Relaxed structures from a DFT study of Hg on Si's site in Si3N4 (P63/m)

They can include metastable forms and reference structures, such as a clean host or a free molecule. Learned potentials proposed many of the starting structures, and made any amorphous part.

A periodic cell (HgN96Si71, net moment 2 μB), relaxed in HSE06:
168
Lattice="0 -13.1593 0 11.3963 -6.5797 0 -3.7988 6.5797 11.6104" pbc="T T T"
N 8.632 -15.366 0.717
Si 5.526 -14.661 0.72
Si 10.013 -14.324 0.714
Hg 2.443 -14.113 0.726
N 5.199 -12.96 0.724
N 8.972 -11.19 0.717
N 1.396 -11.144 0.728
Si -0.201 -10.486 0.727
Si 7.386 -10.491 0.722
N -0.001 -8.769 0.724
N 7.616 -8.784 0.729
N 4.826 -8.708 0.735
Si 1.587 -8.1 0.73
Si 9.205 -8.112 0.726
Si 6.25 -7.734 0.739
N 1.393 -6.376 0.728
N 9.04 -6.387 0.726
N 5.201 -4.774 0.733
Si 3.642 -4.073 0.729
N 0.91 -2.474 0.727
N 4.044 -2.394 0.722
N 10.394 -17.566 2.187
Si 7.842 -15.86 2.177
N 6.284 -15.104 2.192
N 9.954 -13.375 2.155
Si 5.16 -11.99 2.181
Si 9.782 -11.661 2.172
Si 2.198 -11.528 2.244
N 6.578 -10.988 2.17
N 3.815 -10.917 2.174
Si 4.024 -9.214 2.181
N 2.429 -8.531 2.181
N 10.017 -8.549 2.2
N 6.246 -6.812 2.205
Si 1.375 -5.446 2.187
Si 9.004 -5.44 2.181
Si 6.041 -5.105 2.194
N -0.018 -4.431 2.222
N 2.796 -4.448 2.179
N 7.617 -4.407 2.176
Si 0.168 -2.723 2.24
N 2.319 -13.166 2.515
N 8.63 -15.357 3.625
Si 5.394 -14.664 3.62
Si 10.002 -14.304 3.608
N 5.216 -12.945 3.626
N 8.961 -11.196 3.618
Si 7.38 -10.494 3.626
N -0.016 -8.742 3.623
N 4.819 -8.737 3.64
Si 1.587 -8.105 3.637
Si 9.186 -8.099 3.65
N 1.408 -6.381 3.637
N 9.017 -6.378 3.639
N 5.18 -4.614 3.62
Si 3.594 -3.908 3.62
N 3.795 -2.181 3.571
N 1.383 -11.034 3.698
Si -0.226 -10.45 3.651
N 7.604 -8.785 3.65
Si 6.234 -7.745 3.651
N 1.021 -2.21 3.661
Si 2.39 -1.132 3.714
N -1.427 -6.778 5.044
Si 5.173 -12.003 5.08
Si 2.198 -11.628 5.105
N 3.796 -10.966 5.087
N 6.57 -10.981 5.076
Si 4.006 -9.251 5.081
N 2.43 -8.535 5.088
N 6.194 -6.783 5.089
Si 1.379 -5.427 5.081
Si 8.976 -5.425 5.086
Si -1.598 -5.058 5.069
Si 6.004 -5.063 5.08
N -0.005 -4.394 5.092
N 2.782 -4.402 5.071
N 7.591 -4.393 5.071
Si 0.21 -2.682 5.111
Si 7.802 -2.683 5.065
N -1.37 -1.971 5.096
N 6.219 -1.972 5.067
N -1.028 2.183 5.095
N 2.365 -0.199 5.169
N 8.612 -15.346 6.504
N 5.21 -12.956 6.528
N 8.964 -11.175 6.508
Si -0.214 -10.482 6.544
Si 7.381 -10.479 6.523
N -0.005 -8.767 6.532
N 4.815 -8.753 6.53
N 7.595 -8.766 6.54
Si 1.588 -8.094 6.532
Si 9.188 -8.096 6.542
Si -1.392 -7.734 6.478
Si 6.214 -7.732 6.536
N 1.409 -6.373 6.531
N 9.009 -6.372 6.535
N 5.165 -4.607 6.524
Si 3.581 -3.905 6.526
N 3.794 -2.192 6.521
Si 5.385 -1.519 6.519
N 1.368 -11.18 6.562
N 1.021 -2.19 6.56
Si 2.41 -1.155 6.58
N -1.436 -6.779 7.891
Si 5.178 -12.006 7.976
N 3.796 -10.97 7.984
N 6.568 -10.976 7.971
Si 4.007 -9.258 7.975
N 2.422 -8.548 7.983
N 6.173 -6.778 7.978
Si 1.372 -5.424 7.979
Si 6.001 -5.058 7.973
Si -1.604 -5.049 7.963
N -0.006 -4.39 7.989
N 2.774 -4.405 7.976
N 7.592 -4.393 7.965
Si 0.205 -2.678 8.003
Si 7.806 -2.681 7.953
N -1.367 -1.955 7.988
N 6.222 -1.976 7.965
N 2.397 -0.204 8.017
Si -2.418 1.154 7.985
Si 2.207 1.518 7.999
N -1.018 2.182 7.999
Si -1.408 -7.712 9.347
Si 7.37 -10.448 9.413
N 4.833 -8.774 9.417
N 7.582 -8.74 9.437
Si 1.598 -8.084 9.433
Si 6.205 -7.722 9.424
N 1.417 -6.366 9.432
N 5.162 -4.619 9.425
N -2.417 -4.455 9.37
Si 3.582 -3.917 9.427
N 1.022 -2.163 9.443
N 3.805 -2.208 9.418
Si -2.212 -1.524 9.434
Si 5.386 -1.521 9.413
Si 2.434 -1.168 9.444
N -2.391 0.2 9.429
N 5.219 0.201 9.424
Si -0.203 2.672 9.449
N -2.779 4.372 9.402
N -0.002 -8.76 9.488
N 1.383 1.969 9.458
N -1.477 -6.586 10.546
Si -1.601 -4.949 10.823
N 7.579 -4.431 10.836
Si 7.765 -2.722 10.823
Si 5.206 -12.02 10.882
N 3.819 -10.986 10.883
N 6.595 -10.985 10.877
Si 4.045 -9.279 10.867
N 2.488 -8.522 10.859
N 6.155 -6.795 10.881
Si 1.36 -5.411 10.878
Si 5.983 -5.082 10.874
N 2.78 -4.41 10.884
N 0.016 -4.338 10.899
Si 0.224 -2.636 10.9
N -1.369 -1.951 10.891
N 6.218 -1.97 10.863
N 2.448 -0.232 10.885
Si -2.424 1.134 10.879
Si 2.243 1.476 10.883
N -1.003 2.132 10.889

A periodic cell (HgN96Si71, charge -1, net moment 1 μB), relaxed in HSE06:
168
Lattice="0 -13.1593 0 11.3963 -6.5797 0 -3.7988 6.5797 11.6104" pbc="T T T"
N 5.031 -4.439 0.387
N 8.616 -15.259 0.711
Si 5.368 -14.685 0.722
Si 10.045 -14.298 0.726
N 5.195 -12.953 0.73
N 1.398 -11.155 0.704
N 8.968 -11.236 0.748
Si -0.189 -10.479 0.712
Si 7.394 -10.525 0.727
N 0.018 -8.767 0.729
N 4.829 -8.778 0.703
N 7.634 -8.836 0.654
Si 1.61 -8.088 0.726
Si 9.194 -8.125 0.713
Si 6.26 -7.789 0.699
N 1.423 -6.364 0.721
N 9.038 -6.399 0.718
Si 3.514 -3.835 0.663
N 1.003 -2.161 0.724
N 3.753 -2.128 0.733
Si 2.383 -1.11 0.726
N 10.463 -17.606 2.171
Si 7.842 -15.735 2.182
N 6.226 -15.114 2.178
N 10.033 -13.366 2.185
N 2.333 -13.321 2.17
Si 5.175 -12.008 2.18
Si 9.821 -11.653 2.189
Si 2.213 -11.603 2.165
N 3.808 -10.956 2.172
N 6.584 -10.999 2.184
Si 4.04 -9.242 2.177
N 10.014 -8.571 2.176
N 2.451 -8.531 2.178
N 6.342 -7.031 2.176
Si 9.063 -5.472 2.176
Si 1.402 -5.413 2.177
Hg 5.876 -5.017 2.179
N 0.008 -4.387 2.181
N 2.78 -4.366 2.176
N 7.894 -4.266 2.179
Si 0.207 -2.675 2.175
Si 5.368 -14.685 3.634
Si 10.045 -14.295 3.645
N 5.197 -12.953 3.629
N 1.398 -11.155 3.623
N 8.969 -11.235 3.632
Si -0.19 -10.477 3.63
Si 7.394 -10.525 3.642
N 0.017 -8.765 3.631
Si 1.61 -8.087 3.63
Si 9.194 -8.125 3.639
N 1.421 -6.364 3.633
N 9.038 -6.399 3.634
N 1.003 -2.161 3.625
N 3.754 -2.128 3.61
Si 2.384 -1.111 3.614
N 8.615 -15.254 3.652
N 4.829 -8.779 3.65
N 7.633 -8.835 3.703
Si 6.259 -7.788 3.653
Si 3.514 -3.835 3.688
N 5.034 -4.433 3.97
Si 5.173 -12.017 5.085
Si 2.213 -11.63 5.066
N 3.802 -10.969 5.089
N 6.579 -11.012 5.091
Si 4.015 -9.256 5.091
N 2.434 -8.542 5.086
N -1.376 -6.779 5.1
N 6.207 -6.792 5.094
Si 1.348 -5.422 5.094
Si 8.965 -5.424 5.067
Si -1.601 -5.066 5.09
N -0.026 -4.385 5.078
N 7.589 -4.38 5.095
N 2.674 -4.337 5.13
Si 0.214 -2.677 5.082
Si 7.802 -2.662 5.08
N -1.365 -1.977 5.092
N 6.232 -1.933 5.084
N 2.369 -0.191 5.075
N -1.025 2.181 5.061
Si 5.983 -5.057 5.162
N 8.616 -15.33 6.535
N 5.19 -12.959 6.538
N 1.366 -11.184 6.497
N 8.957 -11.199 6.535
Si -0.22 -10.488 6.516
Si 7.377 -10.49 6.538
N 0.001 -8.776 6.532
N 4.821 -8.757 6.543
Si 1.591 -8.099 6.534
Si 9.186 -8.1 6.532
Si -1.376 -7.736 6.541
Si 6.221 -7.731 6.543
N 1.397 -6.379 6.538
N 9.003 -6.375 6.523
Si 3.58 -3.917 6.546
N 1.015 -2.166 6.529
N 3.802 -2.201 6.518
Si 5.387 -1.521 6.531
Si 2.424 -1.161 6.514
N 7.597 -8.779 6.554
N 5.151 -4.642 6.627
Si 2.203 1.509 7.932
Si 5.166 -12.011 7.986
N 3.792 -10.968 7.972
N 6.569 -10.991 7.987
Si 4.01 -9.255 7.99
N 2.429 -8.543 7.984
N -1.407 -6.784 7.987
N 6.203 -6.794 8.004
Si 1.369 -5.425 7.987
Si -1.595 -5.061 7.979
Si 6.002 -5.074 8.037
N -0.009 -4.384 7.973
N 2.763 -4.404 8.002
N 7.59 -4.389 8.003
Si 0.212 -2.67 7.976
Si 7.806 -2.674 7.982
N -1.373 -1.967 7.982
N 6.225 -1.967 7.981
N 2.404 -0.212 7.957
Si -2.427 1.152 7.974
N -1.034 2.179 7.957
N 1.351 1.941 9.339
Si 7.378 -10.491 9.434
N 0 -8.775 9.431
N 4.819 -8.755 9.44
N 7.601 -8.783 9.444
Si 1.588 -8.098 9.434
Si -1.38 -7.734 9.436
Si 6.225 -7.743 9.443
N 1.387 -6.378 9.432
N -2.431 -4.605 9.424
Si 3.578 -3.912 9.445
N 1.021 -2.173 9.422
N 3.799 -2.2 9.414
Si -2.208 -1.522 9.432
Si 5.388 -1.522 9.431
Si 2.425 -1.152 9.418
N -2.397 0.2 9.425
N 5.203 0.203 9.438
Si -0.221 2.667 9.414
N -2.785 4.414 9.428
N 5.157 -4.624 9.472
Si 2.183 1.522 10.804
N -1.126 2.246 10.83
Si 5.165 -12.006 10.893
N 3.789 -10.961 10.874
N 6.575 -10.984 10.89
Si 4.002 -9.244 10.892
N 2.432 -8.513 10.881
N -1.434 -6.768 10.874
N 6.225 -6.783 10.883
Si 1.373 -5.436 10.886
Si 5.998 -5.07 10.906
Si -1.587 -5.048 10.867
N 0.002 -4.388 10.863
N 2.778 -4.431 10.89
N 7.572 -4.387 10.896
Si 0.216 -2.675 10.873
Si 7.812 -2.678 10.878
N -1.365 -1.964 10.88
N 6.234 -1.976 10.871
N 2.409 -0.213 10.868
Si -2.449 1.157 10.87

A periodic cell (HgN96Si71, charge -1, net moment 1 μB), relaxed in HSE06:
168
Lattice="0 -13.1593 0 11.3963 -6.5797 0 -3.7988 6.5797 11.6104" pbc="T T T"
N 5.019 -4.399 0.376
N 7.642 -8.844 0.637
N 8.62 -15.281 0.716
Si 5.36 -14.688 0.723
Si 10.048 -14.305 0.727
N 5.194 -12.952 0.728
N 8.965 -11.245 0.746
N 1.417 -11.144 0.698
Si -0.17 -10.48 0.714
Si 7.396 -10.528 0.724
N 0.023 -8.766 0.729
N 4.828 -8.782 0.699
Si 1.615 -8.083 0.725
Si 9.193 -8.121 0.714
Si 6.264 -7.801 0.704
N 1.419 -6.36 0.719
N 9.049 -6.387 0.721
Si 3.499 -3.822 0.66
N 0.996 -2.158 0.723
N 3.742 -2.116 0.733
Si 2.372 -1.101 0.726
N 10.507 -17.621 2.171
Si 7.832 -15.731 2.182
N 6.222 -15.107 2.178
N 10.027 -13.374 2.184
N 2.32 -13.314 2.17
Si 5.178 -12.008 2.18
Si 9.816 -11.659 2.187
Si 2.219 -11.596 2.166
N 3.813 -10.954 2.174
N 6.585 -10.997 2.183
Si 4.044 -9.24 2.177
N 10.011 -8.566 2.176
N 2.456 -8.524 2.177
N 6.391 -7.075 2.177
Si 9.102 -5.462 2.176
Si 1.395 -5.407 2.176
Hg 5.708 -5.126 2.18
N -0.002 -4.387 2.178
N 2.758 -4.347 2.176
N 7.833 -4.294 2.177
Si 0.203 -2.675 2.174
N 8.62 -15.277 3.647
Si 5.36 -14.688 3.633
Si 10.048 -14.303 3.642
N 5.196 -12.953 3.631
N 8.965 -11.244 3.63
N 1.417 -11.143 3.631
Si -0.171 -10.479 3.629
Si 7.396 -10.528 3.643
N 0.023 -8.765 3.631
Si 1.615 -8.082 3.629
Si 9.192 -8.121 3.638
Si 6.263 -7.801 3.649
N 1.418 -6.36 3.633
N 9.048 -6.386 3.63
N 0.996 -2.157 3.624
N 3.742 -2.116 3.61
Si 2.373 -1.102 3.614
N 4.827 -8.782 3.655
N 7.641 -8.843 3.72
Si 3.5 -3.822 3.691
N 5.022 -4.394 3.982
N 7.593 -4.379 5.031
Si 5.175 -12.017 5.086
Si 2.221 -11.626 5.074
N 3.807 -10.968 5.102
N 6.581 -11.013 5.093
Si 4.015 -9.255 5.094
N 2.436 -8.537 5.087
N -1.385 -6.786 5.096
N 6.205 -6.792 5.09
Si 1.342 -5.417 5.094
Si 8.979 -5.421 5.066
Si -1.606 -5.07 5.087
Si 5.972 -5.058 5.141
N -0.035 -4.384 5.076
N 2.657 -4.325 5.134
Si 0.211 -2.676 5.082
Si 7.797 -2.655 5.078
N -1.365 -1.967 5.091
N 6.234 -1.923 5.086
N 2.363 -0.187 5.078
N -1.013 2.181 5.061
N 8.615 -15.336 6.531
N 5.189 -12.956 6.543
N 1.373 -11.178 6.504
N 8.955 -11.199 6.533
Si -0.213 -10.487 6.52
Si 7.377 -10.486 6.537
N 0.002 -8.774 6.532
N 4.821 -8.756 6.546
Si 1.591 -8.095 6.534
Si 9.184 -8.096 6.53
Si -1.377 -7.738 6.539
Si 6.219 -7.728 6.541
N 1.393 -6.376 6.537
N 8.999 -6.369 6.52
Si 3.581 -3.915 6.54
N 1.012 -2.163 6.528
N 3.802 -2.198 6.516
Si 5.385 -1.517 6.533
Si 2.423 -1.159 6.515
N 7.595 -8.775 6.557
N 5.158 -4.637 6.62
Si 2.204 1.509 7.94
Si 5.168 -12.007 7.989
N 3.793 -10.965 7.993
N 6.571 -10.989 7.988
Si 4.008 -9.252 7.992
N 2.43 -8.538 7.984
N -1.411 -6.784 7.983
N 6.199 -6.794 8.005
Si 1.37 -5.421 7.985
Si -1.594 -5.06 7.975
Si 6.001 -5.073 8.031
N -0.009 -4.381 7.969
N 2.767 -4.403 7.998
N 7.59 -4.387 7.984
Si 0.211 -2.666 7.975
Si 7.804 -2.671 7.981
N -1.374 -1.961 7.981
N 6.225 -1.962 7.982
N 2.404 -0.211 7.959
Si -2.424 1.156 7.973
N -1.029 2.178 7.959
N 1.358 1.945 9.349
Si 7.383 -10.489 9.433
N 0 -8.772 9.432
N 4.818 -8.76 9.444
N 7.601 -8.78 9.444
Si 1.587 -8.093 9.432
Si -1.382 -7.733 9.434
Si 6.224 -7.744 9.443
N 1.385 -6.375 9.429
N -2.427 -4.599 9.42
Si 3.579 -3.909 9.442
N 1.021 -2.171 9.42
N 3.798 -2.196 9.411
Si -2.209 -1.517 9.431
Si 5.386 -1.519 9.432
Si 2.423 -1.148 9.421
N -2.402 0.203 9.423
N 5.202 0.209 9.442
Si -0.218 2.668 9.42
N -2.787 4.414 9.425
N 5.158 -4.622 9.468
Si 2.172 1.521 10.826
N -1.141 2.258 10.826
Si 5.179 -12.003 10.896
N 3.793 -10.96 10.938
N 6.586 -10.982 10.891
Si 3.997 -9.238 10.895
N 2.434 -8.504 10.881
N -1.441 -6.764 10.87
N 6.216 -6.789 10.886
Si 1.375 -5.435 10.885
Si 5.993 -5.073 10.904
Si -1.58 -5.044 10.862
N 0.007 -4.387 10.855
N 2.78 -4.433 10.887
N 7.564 -4.386 10.89
Si 0.216 -2.674 10.871
Si 7.81 -2.677 10.876
N -1.364 -1.959 10.878
N 6.235 -1.967 10.871
N 2.408 -0.213 10.874
Si -2.454 1.162 10.868

A periodic cell (HgN96Si71, charge -2), relaxed in HSE06:
168
Lattice="0 -13.1593 0 11.3963 -6.5797 0 -3.7988 6.5797 11.6104" pbc="T T T"
N 5.039 -8.688 0.369
N -0.07 -8.775 0.648
N 8.574 -15.301 0.748
Si 5.384 -14.71 0.725
Si 9.986 -14.305 0.727
N 5.289 -13.002 0.704
N 1.343 -11.217 0.725
N 8.977 -11.181 0.729
Si -0.219 -10.484 0.717
Si 7.382 -10.467 0.731
N 7.677 -8.765 0.734
Si 1.527 -8.097 0.711
Si 9.241 -8.089 0.727
Si 6.314 -7.699 0.663
N 1.363 -6.361 0.693
N 9.031 -6.367 0.724
N 5.176 -4.632 0.718
Si 3.587 -3.934 0.725
N 1.033 -2.241 0.695
N 3.791 -2.218 0.727
Si 2.401 -1.188 0.719
N 10.366 -17.543 2.176
Si 7.788 -15.834 2.189
N 6.194 -15.177 2.186
N 2.244 -13.463 2.171
N 9.976 -13.364 2.185
Si 5.196 -12.078 2.182
Si 2.181 -11.72 2.176
Si 9.801 -11.64 2.181
N 3.758 -11.299 2.183
N 6.596 -11.013 2.178
Hg 4.136 -9.182 2.179
N 2.137 -8.5 2.176
N 10.091 -8.518 2.17
N 6.246 -6.793 2.176
Si 1.369 -5.463 2.177
Si 8.982 -5.418 2.174
Si 6.013 -5.085 2.177
N -0.001 -4.404 2.172
N 2.784 -4.446 2.177
N 7.598 -4.388 2.181
Si 0.239 -2.701 2.165
N 8.575 -15.302 3.633
Si 5.386 -14.711 3.646
Si 9.987 -14.305 3.643
N 1.342 -11.218 3.627
N 8.975 -11.182 3.632
Si -0.218 -10.484 3.635
Si 7.381 -10.467 3.626
N 7.675 -8.765 3.61
Si 1.528 -8.096 3.642
Si 9.239 -8.089 3.613
N 9.03 -6.366 3.624
N 5.176 -4.629 3.635
Si 3.587 -3.935 3.63
N 1.033 -2.241 3.633
N 3.792 -2.218 3.634
Si 2.402 -1.188 3.624
N 5.291 -13.003 3.66
N -0.069 -8.775 3.71
Si 6.313 -7.7 3.688
N 1.363 -6.361 3.661
N 5.041 -8.692 3.99
Si 5.19 -12.007 5.074
Si 2.222 -11.632 5.056
N 3.812 -10.961 5.11
N 6.607 -11.01 5.085
N 2.407 -8.555 5.095
N -1.433 -6.774 5.094
N 6.327 -6.715 5.136
Si 1.367 -5.426 5.097
Si 8.975 -5.425 5.079
Si -1.603 -5.053 5.087
Si 6.033 -5.033 5.094
N -0.013 -4.39 5.104
N 2.781 -4.42 5.089
N 7.618 -4.359 5.077
Si 0.211 -2.688 5.072
Si 7.809 -2.656 5.089
N -1.353 -1.955 5.076
N 6.209 -2.009 5.103
N 2.397 -0.209 5.058
N -1.025 2.171 5.09
Si 4.026 -9.227 5.153
N 8.614 -15.313 6.536
N 5.212 -12.957 6.536
N 1.376 -11.191 6.519
N 8.971 -11.177 6.543
Si -0.207 -10.486 6.528
Si 7.382 -10.483 6.53
N 7.587 -8.771 6.519
Si 1.591 -8.102 6.54
Si 9.176 -8.098 6.514
Si -1.375 -7.724 6.54
Si 6.211 -7.72 6.54
N 1.399 -6.376 6.548
N 9.018 -6.374 6.527
N 5.174 -4.6 6.539
Si 3.586 -3.908 6.536
N 1.025 -2.172 6.499
N 3.793 -2.194 6.534
Si 5.382 -1.52 6.54
Si 2.42 -1.145 6.513
N -0.005 -8.77 6.558
N 4.797 -8.716 6.631
Si 0.203 -2.661 7.935
Si 5.178 -12.002 7.981
N 3.801 -10.959 8.008
N 6.581 -10.986 7.983
Si 4 -9.24 8.036
N 2.408 -8.556 8.004
N -1.408 -6.774 7.99
N 6.201 -6.771 8.001
Si 1.375 -5.425 7.994
Si 6.013 -5.054 7.987
Si -1.589 -5.048 7.991
N 0.001 -4.379 7.973
N 2.783 -4.413 7.985
N 7.604 -4.38 7.968
Si 7.809 -2.667 7.978
N -1.389 -1.976 7.957
N 6.223 -1.97 7.987
N 2.404 -0.195 7.956
Si -2.417 1.152 7.973
Si 2.212 1.524 7.97
N -1.016 2.172 7.98
N 1.002 -2.136 9.338
Si 7.387 -10.486 9.434
N -0.012 -8.772 9.443
N 7.591 -8.77 9.411
Si 1.577 -8.1 9.444
Si -1.38 -7.724 9.439
Si 6.219 -7.724 9.444
N 1.406 -6.377 9.441
N -2.424 -4.611 9.443
N 5.176 -4.594 9.43
Si 3.586 -3.905 9.437
N 3.796 -2.192 9.43
Si -2.21 -1.525 9.421
Si 5.386 -1.516 9.436
Si 2.417 -1.141 9.418
N -2.395 0.203 9.417
N 5.221 0.206 9.428
N 1.373 1.976 9.423
Si -0.212 2.672 9.431
N -2.774 4.406 9.422
N 4.811 -8.731 9.472
N 7.587 -4.39 10.847
Si 0.227 -2.645 10.816
N 2.531 -0.138 10.824
Si 5.175 -12.005 10.879
N 6.573 -10.99 10.874
N 3.817 -10.94 10.898
Si 4.006 -9.236 10.907
N 2.405 -8.591 10.881
N -1.408 -6.788 10.894
N 6.167 -6.772 10.89
Si 1.39 -5.426 10.901
Si -1.578 -5.05 10.905
Si 5.997 -5.054 10.886
N 0.012 -4.38 10.864
N 2.809 -4.43 10.882
Si 7.812 -2.688 10.862
N -1.393 -1.976 10.868
N 6.25 -1.953 10.873
Si -2.43 1.153 10.868
Si 2.234 1.545 10.868
N -1.018 2.161 10.876

A periodic cell (HgN96Si71, net moment 2 μB), relaxed in DD-r2SCAN (24.8% exact exchange):
168
Lattice="0 -13.1054 0 11.3496 -6.5527 0 -3.7832 6.5527 11.5686" pbc="T T T"
N 8.595 -15.302 0.715
Si 5.512 -14.593 0.718
Si 9.97 -14.266 0.712
Hg 2.448 -14.044 0.724
N 5.18 -12.902 0.722
N 1.394 -11.096 0.726
N 8.937 -11.144 0.715
Si -0.196 -10.441 0.724
Si 7.358 -10.447 0.72
N -0.001 -8.731 0.722
N 4.805 -8.673 0.733
N 7.585 -8.746 0.727
Si 1.581 -8.063 0.728
Si 9.166 -8.074 0.724
Si 6.223 -7.703 0.737
N 9.003 -6.356 0.724
N 1.389 -6.346 0.726
N 5.182 -4.756 0.731
Si 3.63 -4.061 0.727
N 0.897 -2.464 0.724
N 4.036 -2.386 0.72
N 9.914 -13.321 2.148
N 10.354 -17.49 2.18
Si 7.808 -15.794 2.169
N 6.257 -15.039 2.186
Si 5.141 -11.936 2.174
Si 9.743 -11.615 2.164
Si 2.189 -11.483 2.237
N 3.799 -10.871 2.167
N 6.554 -10.94 2.163
Si 4.005 -9.175 2.174
N 2.418 -8.493 2.174
N 9.975 -8.509 2.193
N 6.221 -6.785 2.197
Si 1.372 -5.421 2.18
Si 8.97 -5.413 2.174
Si 6.018 -5.085 2.187
N -0.017 -4.412 2.211
N 2.785 -4.424 2.171
N 7.586 -4.387 2.168
Si 0.161 -2.711 2.241
N 2.299 -13.112 2.511
N 8.593 -15.294 3.612
Si 5.37 -14.599 3.607
Si 9.96 -14.246 3.595
N 5.194 -12.888 3.614
N 8.927 -11.148 3.604
Si -0.221 -10.405 3.639
Si 7.354 -10.449 3.614
N -0.015 -8.704 3.61
N 4.798 -8.702 3.627
N 7.574 -8.747 3.637
Si 1.58 -8.067 3.624
Si 9.148 -8.061 3.638
Si 6.206 -7.714 3.638
N 1.403 -6.35 3.625
N 8.98 -6.347 3.626
N 5.16 -4.595 3.607
Si 3.582 -3.888 3.608
N 3.779 -2.169 3.558
N 1.38 -10.987 3.687
N 1.015 -2.203 3.651
Si 2.378 -1.127 3.702
N -1.421 -6.751 5.025
Si 7.767 -2.67 5.046
N 6.191 -1.961 5.049
Si 5.154 -11.95 5.062
Si 2.19 -11.581 5.088
N 3.781 -10.919 5.07
N 6.546 -10.933 5.058
Si 3.987 -9.211 5.064
N 2.418 -8.497 5.07
N 6.169 -6.756 5.071
Si 1.375 -5.401 5.063
Si 8.941 -5.398 5.068
Si -1.591 -5.038 5.051
Si 5.98 -5.043 5.062
N -0.005 -4.375 5.075
N 2.772 -4.38 5.053
N 7.56 -4.374 5.053
Si 0.206 -2.67 5.097
N -1.367 -1.96 5.079
N -1.022 2.178 5.077
N 2.355 -0.199 5.153
N 8.575 -15.283 6.479
N 5.189 -12.899 6.504
N 1.365 -11.133 6.54
N 8.929 -11.128 6.484
Si -0.21 -10.437 6.521
Si 7.354 -10.435 6.5
N -0.005 -8.729 6.508
N 4.793 -8.717 6.507
N 7.564 -8.728 6.517
Si 1.581 -8.057 6.509
Si 9.15 -8.058 6.52
Si -1.389 -7.702 6.454
Si 6.187 -7.701 6.513
N 1.404 -6.342 6.508
N 8.972 -6.341 6.512
N 5.146 -4.588 6.501
Si 3.569 -3.887 6.504
N 1.015 -2.181 6.539
N 3.778 -2.181 6.5
Si 5.362 -1.508 6.496
Si 2.398 -1.151 6.558
Si 5.158 -11.952 7.948
N 6.543 -10.927 7.943
Si 3.988 -9.218 7.946
N -1.431 -6.752 7.861
Si -1.597 -5.03 7.934
Si 5.977 -5.038 7.944
N 2.765 -4.384 7.948
N 7.561 -4.374 7.936
Si 7.771 -2.669 7.922
N 6.195 -1.965 7.936
N 3.78 -10.923 7.956
N 2.41 -8.51 7.955
N 6.148 -6.751 7.95
Si 1.369 -5.398 7.951
N -0.005 -4.371 7.961
Si 0.202 -2.665 7.976
N -1.363 -1.943 7.96
N 2.387 -0.203 7.989
Si -2.406 1.154 7.956
Si 2.198 1.511 7.972
N -1.012 2.177 7.971
Si -1.405 -7.68 9.313
N -2.405 -4.435 9.335
Si 7.344 -10.403 9.379
N 4.811 -8.737 9.383
N 7.551 -8.702 9.403
Si 1.59 -8.046 9.399
Si 6.178 -7.691 9.39
N 1.412 -6.335 9.398
N 5.145 -4.599 9.392
Si 3.571 -3.899 9.394
N 1.016 -2.154 9.411
N 3.79 -2.197 9.386
Si -2.203 -1.513 9.401
Si 5.363 -1.509 9.379
Si 2.422 -1.164 9.411
N -2.381 0.204 9.395
N 5.198 0.205 9.391
N 1.379 1.961 9.426
Si -0.2 2.665 9.415
N -2.77 4.351 9.366
N -0.003 -8.721 9.455
N -1.482 -6.56 10.504
Si 5.187 -11.966 10.843
N 3.804 -10.939 10.844
N 6.57 -10.936 10.838
Si 4.027 -9.239 10.828
N 2.477 -8.485 10.82
N 6.131 -6.768 10.843
Si 1.357 -5.384 10.839
Si 5.96 -5.062 10.836
Si -1.594 -4.931 10.783
N 2.771 -4.388 10.845
N 7.549 -4.411 10.801
Si 7.727 -2.711 10.777
N 6.191 -1.957 10.824
N 2.438 -0.232 10.847
Si -2.412 1.133 10.84
Si 2.236 1.469 10.844
N 0.015 -4.32 10.86
Si 0.221 -2.624 10.861
N -1.365 -1.939 10.852
N -0.998 2.129 10.851
